Relaxed structures: amorphous C72H28 at 2.044 g/cm³

A learned potential made each cell by melting and quenching, and DFT then relaxed it at 0 K.

A cell of the glass, at a fixed density (C88H34), relaxed in r2SCAN+rVV10:
122
Lattice="9.6064 0 0 0 9.6064 0 0 0 9.6064" pbc="T T T"
H 3.828 9.109 0.008
C 2.528 2.883 0.318
C 4.558 3.939 0.295
C 4.117 6.568 0.327
C 2.006 1.669 0.473
C 0.284 7.934 0.531
H 4.718 1.055 0.551
C 9.128 9.15 0.579
C 4.817 5.248 0.655
H 4.734 7.376 0.715
C 2.598 6.572 0.77
C 8.697 2.119 0.852
H 2.222 8.765 0.891
H 2.289 3.653 1.037
C 7.439 4.898 0.977
C 1.7 7.848 1.134
C 5.251 3.041 1.201
C 5.236 1.639 1.295
C 9.376 0.844 1.364
C 9.175 3.218 1.615
C 6.007 5.233 1.593
H 2.506 5.895 1.627
C 1.163 1.457 1.737
C 8.523 4.497 1.793
C 5.924 3.857 2.137
H 6.739 8.656 2.08
H 1.604 7.865 2.22
H 8.896 0.645 2.339
C 0.754 2.844 2.33
H 5.962 6.04 2.316
C 5.913 1.057 2.358
H 4.369 8.052 2.352
H 1.704 0.83 2.454
C 9.031 5.371 2.789
H 7.337 6.727 2.761
C 6.168 9.219 2.828
H 4.369 2.633 3.124
C 1.412 3.805 3.145
C 8.333 6.591 3.132
C 4.852 8.534 3.204
C 6.452 1.938 3.303
C 6.442 3.32 3.274
C 0.712 5.092 3.321
H 4.173 9.336 3.503
C 2.775 3.798 3.698
C 3.389 4.989 3.948
C 1.345 6.206 3.927
C 8.899 7.588 3.867
H 3.248 1.693 3.964
C 3.736 2.651 3.993
C 2.74 6.217 4.131
H 5.41 6.605 4.135
C 6.958 9.426 4.146
C 7.223 1.261 4.224
H 4.431 4.962 4.22
C 0.659 7.409 4.166
C 4.873 7.524 4.382
C 6.677 3.976 4.568
C 8.29 8.801 4.563
C 9.168 0.436 4.697
C 3.429 7.32 4.658
C 1.361 8.48 4.667
C 0.886 0.217 4.786
C 8.407 1.629 4.807
H 6.247 9.282 4.965
C 2.687 8.429 5.067
C 7.981 4.061 5.171
C 1.933 0.992 5.282
C 4.591 2.814 5.272
C 8.773 2.944 5.333
H 5.348 7.94 5.272
C 2.992 0.161 5.547
C 5.625 3.842 5.46
H 1.909 2.028 5.565
H 8.218 4.902 5.806
H 2.42 5.159 6.016
C 8.22 8.366 6.052
C 4.746 1.801 6.283
H 6.83 6.123 6.263
C 4.033 0.605 6.39
C 0.087 2.903 6.43
H 7.284 7.924 6.36
H 0.316 1.883 6.701
H 9.533 5.838 6.822
C 5.786 4.311 6.902
C 9.216 8.573 6.865
C 2.08 5.481 6.983
C 6.406 5.709 7.182
C 5.838 1.9 7.286
C 0.591 3.791 7.319
H 4.759 4.376 7.269
C 0.649 5.282 7.42
H 1.548 8.108 7.416
C 0.749 8.847 7.463
C 6.391 3.12 7.614
C 4.175 9.474 7.641
C 5.425 6.701 7.859
C 5.549 9.159 7.947
C 6.304 0.755 8.007
H 1.125 3.318 8.139
H 3.243 3.833 8.142
C 2.871 5.906 8.065
C 0.985 0.411 8.26
C 6.074 7.953 8.312
H 0.148 1.078 8.408
C 7.391 5.641 8.35
C 4.179 6.448 8.406
H 4.059 2.36 8.587
C 7.259 3.227 8.712
C 3.359 9.531 8.728
C 7.362 0.815 8.931
C 0.642 5.7 8.939
C 7.351 8.005 8.928
C 2.119 0.65 8.965
C 3.596 3.258 8.988
C 8.036 6.807 8.966
C 7.441 4.547 9.174
C 2.042 5.988 9.176
C 7.794 2.093 9.385
C 9.37 6.841 9.398
C 7.93 9.198 9.412
H 0.345 4.818 9.525

A cell of the glass, at a fixed density (C88H34), relaxed in r2SCAN+rVV10:
122
Lattice="9.6064 0 0 0 9.6064 0 0 0 9.6064" pbc="T T T"
C 2.415 1.363 0.03
H 4.43 2.161 0.014
C 8.659 6.577 0.014
C 6.416 7.246 0.07
C 3.856 1.26 0.226
H 4.147 3.964 0.237
H 7.537 0.592 0.304
C 4.306 6.071 0.403
C 4.593 0.177 0.495
H 5.662 0.333 0.457
C 7.126 3.373 0.599
C 4.255 8.399 0.693
C 1.177 4.029 0.857
C 6.941 4.746 0.916
C 0.061 6.374 0.895
C 0.614 8.796 0.987
C 1.482 1.487 1.149
H 6.533 7.537 1.123
H 8.74 1.347 1.212
C 7.689 1.043 1.292
C 6.863 2.282 1.471
C 0.337 5.038 1.455
C 0.619 7.547 1.574
C 1.222 2.803 1.676
C 3.86 6.401 1.747
C 0.943 0.375 1.757
C 3.637 7.827 1.753
C 6.295 5.121 2.07
H 8.214 8.718 2.225
C 7.528 9.552 2.276
C 5.812 2.166 2.439
C 5.054 4.484 2.494
C 4.823 3.176 2.633
H 3.249 8.404 2.572
C 9.417 4.931 2.725
C 4.031 5.503 2.803
C 0.889 2.855 3.04
H 3.843 2.856 2.987
C 6.961 6.047 2.967
C 5.569 0.983 3.123
C 0.878 7.464 3.065
C 6.481 9.522 3.123
C 0.856 0.359 3.164
C 8.453 5.897 3.327
H 1.628 6.686 3.261
H 6.533 6.99 3.283
C 0.461 4.061 3.621
H 4.65 0.91 3.692
C 1.316 8.768 3.687
C 9.199 7.043 3.836
H 6.323 8.697 3.808
H 8.251 2.304 3.94
H 7.388 4.128 3.866
C 0.773 1.637 3.959
C 7.411 5.177 4.162
C 3.63 5.435 4.152
H 8.504 0.685 4.487
C 8.9 1.707 4.588
H 3.839 4.465 4.599
C 2.354 8.861 4.641
C 3.282 7.824 4.84
C 0.808 4.568 4.89
H 0.659 5.632 4.986
C 3.145 6.36 5.036
C 1.807 1.628 5.062
C 9.095 7.48 5.115
C 2.655 0.558 5.23
H 5.987 1.459 5.201
H 6.632 3.078 5.406
C 6.811 5.431 5.444
C 4.497 8.143 5.387
H 0.275 8.178 5.356
H 5.244 7.364 5.465
H 5.887 4.892 5.634
C 1.634 4.033 5.828
C 6.265 2.204 5.943
H 7.193 9.336 5.864
C 8.793 2.026 6.057
C 3.74 0.693 6.169
C 1.645 2.595 6.182
C 4.626 9.251 6.246
C 8.372 7.123 6.274
H 9.529 9.56 6.291
C 7.237 6.315 6.377
C 3.012 5.998 6.454
C 5.07 2.641 6.731
C 7.482 1.672 6.762
C 0.321 2.125 6.796
C 2.41 4.798 6.772
C 7.483 0.09 6.86
C 3.912 1.975 6.87
C 8.917 9.296 7.145
H 5.147 3.621 7.186
H 0.803 6.197 7.177
H 6.612 6.418 7.251
C 2.613 2.532 7.419
C 3.243 7.111 7.44
C 0.822 7.25 7.42
C 9.057 7.802 7.42
C 5.232 8.711 7.473
C 2.059 7.803 7.704
C 6.594 8.98 7.859
C 0.589 1.511 8.049
C 2.374 3.959 7.994
C 4.519 7.657 7.995
C 7.255 2.18 8.145
H 2.153 8.799 8.128
C 9.533 0.311 8.354
C 1.922 1.723 8.445
H 4.802 4.883 8.372
H 6.376 1.69 8.562
H 8.659 3.706 8.62
H 7.159 5.441 8.57
C 7.146 8.216 8.839
C 7.802 3.109 8.922
C 8.594 7.862 8.888
H 1.494 5.447 9.01
C 1.699 4.386 9.138
C 9.568 8.961 9.345
C 4.379 4.901 9.368
C 4.872 7.305 9.411
C 7.327 5.872 9.561

A cell of the glass, at a fixed density (C87H34), relaxed in r2SCAN+rVV10:
121
Lattice="9.5711 0 0 0 9.5711 0 0 0 9.5711" pbc="T T T"
H 0.607 1.193 0.039
C 6.578 1.64 0.018
C 7.343 2.824 0.008
C 0.114 5.022 0.035
C 2.561 7.974 0.084
C 5.484 8.192 0.219
C 4.617 3.094 0.251
C 3.319 5.761 0.302
C 5.208 1.806 0.401
C 1.323 4.238 0.404
C 5.384 4.288 0.4
C 4.819 5.585 0.356
C 8.541 7.995 0.439
C 4.329 0.716 0.491
C 6.759 4.073 0.535
C 5.667 6.698 0.5
C 0.036 8.822 0.743
C 7.476 5.15 1.032
C 6.915 6.418 1.046
C 4.755 8.981 1.046
C 8.897 4.969 1.339
C 0.992 3.321 1.361
C 7.723 7.565 1.418
C 2.714 6.244 1.647
C 2.677 7.766 1.552
H 1.604 2.503 1.69
H 3.524 2.183 2.018
C 9.339 3.668 1.963
H 9.272 5.795 1.966
C 4.092 8.21 2.124
C 0.458 8.742 2.077
H 4.708 7.32 2.203
C 1.777 8.571 2.387
H 5.785 2.909 2.497
H 7.072 9.285 2.497
H 5.136 5.718 2.684
C 7.646 8.364 2.711
C 2.629 5.538 2.789
C 3.102 2.127 2.999
C 8.719 3.09 3.071
H 0.238 1.292 3.154
C 3.518 4.457 3.215
C 9.053 8.678 3.16
H 6.649 1.675 3.38
C 6.3 2.707 3.438
C 4.718 5.045 3.423
H 7.097 7.826 3.493
C 2.472 1.05 3.606
C 7.459 3.635 3.589
C 3.819 8.617 3.569
C 2.371 9.122 3.608
C 9.163 1.943 3.721
C 3.082 3.237 3.876
H 4.503 9.388 3.902
H 1.273 6.759 3.956
C 1.926 5.895 4.096
H 5.551 2.784 4.218
C 7.515 4.819 4.219
H 1.239 5.046 4.237
H 8.48 5.318 4.229
H 3.962 7.74 4.205
C 9.484 8.934 4.43
C 5.157 5.258 4.762
C 1.396 8.914 4.837
C 2.151 1.48 4.884
H 6.085 0.478 4.97
C 8.803 1.556 5.06
H 0.269 3.987 5.134
C 6.504 5.376 5.061
H 8.509 7.13 5.127
C 2.557 2.79 5.157
H 1.597 7.981 5.344
C 8.75 0.201 5.418
C 2.78 6.049 5.356
C 4.178 5.797 5.61
C 1.699 0.512 5.721
C 5.365 0.373 5.773
H 4.913 8.97 5.915
H 6.483 2.855 5.975
C 9.412 3.708 6.079
C 6.839 6.179 6.131
C 8.109 6.936 6.124
C 8.793 2.482 6.186
H 4.855 3.438 6.225
C 2.557 3.059 6.523
C 2.305 6.614 6.542
C 5.077 1.359 6.61
C 5.604 2.745 6.599
H 8.903 6.43 6.684
H 1.276 6.874 6.728
C 8.179 9.419 6.674
H 3.06 3.94 6.891
C 4.54 6.361 6.901
C 7.707 8.135 6.862
C 1.594 0.815 7.059
H 0.773 5.292 7.112
C 5.917 6.699 7.058
C 0.083 4.475 7.203
H 4.387 1.119 7.406
C 2.136 2.066 7.467
C 8.33 2.108 7.479
C 3.313 6.787 7.521
C 7.778 0.819 7.648
H 5.853 3.096 7.601
H 0.935 8.416 7.646
C 6.579 7.881 7.651
C 1.226 9.378 8.037
H 2.364 4.763 8.262
C 9.127 4.202 8.446
C 8.335 3.031 8.565
C 6.904 0.496 8.721
C 6.246 8.767 8.694
C 2.762 2.076 8.767
C 3.027 6.94 8.94
H 8.456 7.599 9.005
C 2.209 9.312 9.201
C 3.351 3.214 9.309
C 2.608 4.489 9.293
H 0.337 6.041 9.283
C 0.761 0.133 9.41
C 3.128 0.844 9.38

A cell of the glass, at a fixed density (C87H34), relaxed in r2SCAN+rVV10:
121
Lattice="9.5711 0 0 0 9.5711 0 0 0 9.5711" pbc="T T T"
C 7.72 0.542 0.106
C 5.5 2.855 0.055
C 7.647 4.173 0.071
C 2.238 4.179 0.156
C 0.563 8.118 0.184
C 1.33 3.145 0.255
C 7.78 7.721 0.436
H 5.699 7.604 0.525
H 8.69 0.594 0.602
H 0.758 5.893 0.672
H 1.513 8.192 0.692
C 3.912 8.869 0.824
C 4.435 0.577 0.9
H 6.957 0.59 0.879
C 4.902 3.645 0.998
C 9.035 7.7 0.961
C 5.071 5.12 1.119
C 3.731 5.994 1.133
C 6.528 7.212 1.103
H 9.099 2.633 1.151
C 6.297 5.702 1.25
H 3.17 2.434 1.256
C 7.507 4.844 1.377
C 2.554 4.983 1.361
C 0.49 3.047 1.464
C 1.163 5.575 1.636
C 3.831 3.014 1.904
H 1.61 1.298 2.096
H 6.458 7.655 2.11
C 3.863 8.207 2.111
C 0.266 4.393 2.16
C 8.467 4.949 2.342
C 3.7 6.885 2.334
C 4.791 0.787 2.356
C 9.459 7.631 2.419
H 5.886 0.699 2.452
C 1.077 2.133 2.548
C 3.16 4.181 2.463
C 1.04 6.677 2.599
H 1.408 9.184 2.591
C 0.359 8.997 2.751
C 4.355 2.078 2.904
H 1.805 2.734 3.111
C 4.153 9.194 3.141
H 0.655 4.232 3.161
C 9.088 0.41 3.271
C 9.496 1.719 3.326
C 8.435 7.271 3.423
H 6.525 3.841 3.509
C 3.747 4.7 3.58
H 3.24 9.519 3.65
H 8.832 2.494 3.694
C 8.414 5.789 3.68
C 3.73 6.236 3.723
C 7.837 0.03 3.886
H 4.802 8.768 3.897
H 6.964 1.972 4.027
C 1.255 6.307 3.987
C 4.303 2.347 4.234
C 7.723 8.208 4.178
H 4.627 6.555 4.27
C 6.916 0.944 4.367
C 6.435 4.48 4.388
C 4.282 3.768 4.536
C 7.237 5.529 4.514
C 0.135 5.597 4.54
C 2.489 6.375 4.595
H 2.347 1.949 4.688
H 1.687 0.427 5.04
C 5.867 0.576 5.235
C 4.597 1.311 5.272
C 5.408 4.098 5.348
C 6.902 7.87 5.285
C 2.128 1.3 5.555
C 0.392 4.716 5.598
C 6.96 6.419 5.667
C 5.993 8.829 5.819
H 5.937 6.128 5.885
C 2.55 5.942 5.956
C 3.535 0.942 6.081
C 9.246 2.313 6.148
H 0.073 9.323 6.09
C 8.945 3.786 6.235
C 1.652 4.881 6.246
C 1.096 2.073 6.29
C 8.337 1.296 6.529
C 4.883 8.475 6.642
C 5.568 3.687 6.679
C 8.811 9.562 6.738
H 1.527 9.352 6.805
C 7.912 4.404 6.883
C 7.799 5.925 6.901
H 8.783 6.397 6.895
C 4.582 7.184 6.919
H 7.406 1.637 6.961
C 3.365 6.409 7.021
C 3.988 0.017 7.232
H 4.646 3.386 7.17
H 5.401 6.538 7.195
H 5.461 1.6 7.387
C 1.981 4.075 7.36
C 1.485 2.791 7.482
C 6.713 3.728 7.471
C 1.699 8.853 7.729
H 7.297 6.232 7.828
C 8.783 8.81 7.914
C 4.859 1.015 8.059
C 2.987 8.849 8.093
C 3.155 5.93 8.301
C 0.504 8.42 8.413
H 6.687 8.694 8.385
C 2.54 4.689 8.476
C 1.087 2.336 8.724
H 0.508 1.427 8.819
C 6.652 3.524 8.905
C 7.647 8.769 8.905
H 7.61 1.393 9.011
H 8.525 4.473 9.06
C 3.511 8.112 9.268
C 4.896 1.44 9.363
C 3.518 6.739 9.41

A cell of the glass, at a fixed density (C87H34), relaxed in r2SCAN+rVV10:
121
Lattice="9.5711 0 0 0 9.5711 0 0 0 9.5711" pbc="T T T"
C 2.274 0.594 0.17
C 2.881 3.572 0.194
C 1.478 3.021 0.314
C 6.984 2.953 0.346
H 3.638 2.812 0.384
C 0.695 5.417 0.548
C 5.378 7.749 0.507
C 3.736 5.939 0.619
C 8.778 5.844 0.795
C 6.761 0.14 0.949
C 4.995 6.471 0.999
C 3.038 4.728 1.244
C 6.469 8.333 1.173
H 3.424 8.87 1.265
C 2.573 9.536 1.341
H 1.264 2.936 1.383
C 7.667 2.445 1.473
H 0.216 0.862 1.574
C 8.469 6.761 1.724
C 7.497 1.06 1.758
C 1.608 5.221 1.781
C 6.057 6.088 1.874
C 7.063 7.254 2.084
H 1.829 6.224 2.179
C 3.811 3.979 2.277
H 9.288 7.157 2.309
C 0.461 0.224 2.414
C 8.247 3.366 2.453
C 6.189 4.877 2.477
C 5.13 3.966 2.617
C 1.773 9.366 2.555
H 3.915 7.289 2.866
H 4.633 8.88 2.855
H 4.187 1.374 2.957
C 7.789 0.592 3.115
C 7.425 4.366 3.081
C 1.027 4.523 3.07
H 0.468 2.361 3.184
C 3.078 3.11 3.176
C 9.516 3.315 3.244
C 9.012 9.396 3.248
H 5.384 3.173 3.305
C 4.391 8.041 3.51
C 3.555 1.937 3.643
H 0.542 5.349 3.601
C 6.938 7.547 3.592
H 6.136 1.632 3.794
C 2.03 8.663 3.769
C 2.165 3.98 3.881
C 6.961 0.993 4.092
C 5.64 7.539 4.136
C 9.218 8.308 4.118
C 7.775 4.42 4.396
C 8.028 7.569 4.488
C 0.983 8.064 4.497
C 3.315 8.495 4.532
H 3.927 5.845 4.607
C 9.005 3.62 4.687
C 3.6 1.519 5.032
C 2.486 4.31 5.138
H 0.14 4.279 5.198
H 7.197 4.933 5.154
C 3.608 0.184 5.35
H 1.356 1.906 5.43
C 5.449 6.996 5.39
C 7.092 0.761 5.542
C 8.894 2.405 5.595
H 1.923 5.125 5.591
C 4.112 6.311 5.579
C 1.473 7.288 5.624
H 7.834 0.002 5.745
C 3.002 7.423 5.735
C 0.403 1.669 5.887
C 3.629 3.889 5.923
C 7.824 7.291 5.852
H 6.149 0.424 5.971
H 6.84 2.864 6.014
C 3.977 2.546 6.063
C 7.565 2.068 6.193
C 6.508 6.93 6.268
C 4.174 5.139 6.635
C 0.656 6.927 6.687
C 3.815 9.387 6.7
C 8.855 7.319 6.835
H 9.106 0.056 7.048
C 0.435 0.671 7.028
C 3.37 8.119 7.047
H 1.286 9.566 6.959
H 9.473 4.332 7.219
H 7.633 1.926 7.275
C 4.659 2.055 7.256
H 1.587 3.933 7.353
C 5.469 5.126 7.447
H 3.398 5.394 7.381
C 4.513 0.68 7.545
C 6.371 6.186 7.464
C 0.796 4.547 7.817
C 1.067 6.028 7.794
H 9.43 2.403 8.105
H 7.603 8.448 8.096
C 0.519 1.557 8.225
C 5.412 2.76 8.202
C 8.239 7.554 8.184
C 5.856 4.105 8.283
C 7.389 6.352 8.426
C 3.608 7.637 8.381
C 5.121 0.033 8.631
H 3.062 3.933 8.749
H 2.884 0.246 8.923
H 8.948 7.739 8.978
C 4.699 8.319 8.999
C 6.126 2.08 9.215
C 1.424 6.478 9.166
C 2.974 6.619 9.21
C 1.346 1.646 9.282
C 0.578 4.109 9.3
C 6.919 4.22 9.271
C 6.032 0.725 9.444
H 9.132 3.746 9.386
C 7.685 5.415 9.394
H 1.077 7.49 9.412
